Relaxed structures from a DFT study of SiH2(NEt2)2 adsorbed on amorphous HfO2 with 6.7 OH per nm²

They can include metastable forms and reference structures, such as a clean host or a free molecule. Learned potentials proposed many of the starting structures, and made any amorphous part.

The free adsorbate (C8H22N2Si), relaxed in r2SCAN+rVV10:
33
C8H22N2Si
Si -1.013 0.386 -0.799
H -0.893 0.613 -2.266
H -2.402 0.661 -0.331
C 1.459 -1.952 0.535
C 0.505 -1.893 -0.654
N -0.764 -1.246 -0.345
C -1.765 -2.086 0.293
C -2.503 -3.006 -0.675
H 1.722 -0.943 0.855
H 1.003 -2.47 1.381
H 2.377 -2.483 0.273
H 0.987 -1.348 -1.473
H 0.32 -2.905 -1.035
H -1.29 -2.684 1.081
H -2.49 -1.44 0.795
H -1.811 -3.659 -1.211
H -3.051 -2.419 -1.413
H -3.214 -3.641 -0.142
C 2.464 1.848 -0.979
C 1.015 2.323 -0.921
N 0.154 1.453 -0.137
C 0.267 1.579 1.311
C -0.45 2.801 1.875
H 2.524 0.866 -1.452
H 2.9 1.767 0.018
H 3.078 2.545 -1.553
H 0.979 3.345 -0.522
H 0.615 2.381 -1.936
H -0.145 0.671 1.765
H 1.324 1.602 1.602
H -0.052 3.726 1.456
H -1.516 2.758 1.643
H -0.335 2.851 2.96
